Fr2TeCl6 (Fm-3m)

The starting structure is a guess, made by putting other elements into another crystal's structure, with its cell estimated from like compounds, by learned potentials and a fit to DFT's volumes.

How was it computed?
Structure relaxed by HSE06 in the program VASP. Relaxed separately: r2SCAN (VASP) and the machine-learned potential PET-MAD-S 1.6.

Computing times, on virtual CPUs of a shared Intel Xeon server
Method | k-points | One run
HSE06 (VASP) | 2×2×2 | 3.9 min on 1 CPU
r2SCAN (VASP) | 4×4×4 | 4.1 min on 1 CPU
MGGAC (VASP) | 4×4×4 | 2.7 min on 1 CPU
LAK (VASP) | 4×4×4 | 4.5 min on 1 CPU
CAM-B3LYP (VASP) | 2×2×2 | 2.2 min on 2 CPUs
PET-MAD-S 1.6 | n/a | under 1 s on 1 CPU
One run is the wall time to compute the 9-atom cell from scratch, at fixed geometry with those k-points, plus any analysis of its bands, orbitals and charges, which differs between methods. Semilocal runs correct the energies, forces and stresses of HSE06 (VASP) for a coarse k-mesh, and a single run's time leaves them out.

Spin-orbit coupling is left out of the properties listed below, though the crystal holds Te. Optical values are for the mean permittivity over polarisations, from direct transitions, broadened by 0.1 eV or more, and lack excitons, local fields and phonons. They have a k-mesh of their own (6×6×6), which can leave them a few per cent off. For HSE06 they come from its own bands, often on a coarser mesh. The onset of absorption is not the band gap. In tests on known crystals, it was typically 23% too low in PBEsol and 8% too low in r2SCAN, but 9% too high with the hybrid HSE06. In tests on transparent crystals, the index at 589 nm was typically 11% too high in PBEsol and 6% too high in r2SCAN, and 3 or 4% off with the hybrid HSE06. The HSE06 k-mesh is coarse, which can put its gap about 0.05 eV off.

Where are the atoms?
The crystal is cubic, Fm-3m (No. 225), with a = 10.866 Å. Its sites are Cl 24e (0, 0, 0.2338); Te 4a (0, 0, 0); Fr 8c (1/4, 1/4, 1/4). Te has 6 Cl at 2.54 Å.

What is known of its stability?
At 0 K, PBEsol in the program VASP finds no imaginary vibration at the zone centre, though PET-MAD-S 1.6 finds it unstable, with imaginary vibration at the zone centre (down to 35i cm⁻¹).

What does the calculation predict?
Property | Method and value
Band gap (eV) | HSE06 gives 3.60, r2SCAN gives 2.95
Formation energy (eV/atom) | HSE06 gives −1.327, r2SCAN gives −1.498, PET-MAD-S 1.6 gives −1.555
Volume per atom (Å³) | HSE06 gives 35.64, r2SCAN gives 33.85, PET-MAD-S 1.6 gives 31.57
Onset of strong absorption (10 per μm), in eV | HSE06 gives 3.80, r2SCAN gives 3.19
Reflectance at 589 nm (%) | HSE06 gives 10.1, r2SCAN gives 13.0
Refractive index at 589 nm | HSE06 gives 1.93, r2SCAN gives 2.13

In HSE06 the gap is indirect; the conduction edge is mainly Te p and Cl p. CAM-B3LYP typically makes a semiconductor's gap 2.5 eV too wide. The hybrid CAM-B3LYP in the program VASP disagrees on the band gap, giving 6.19 eV.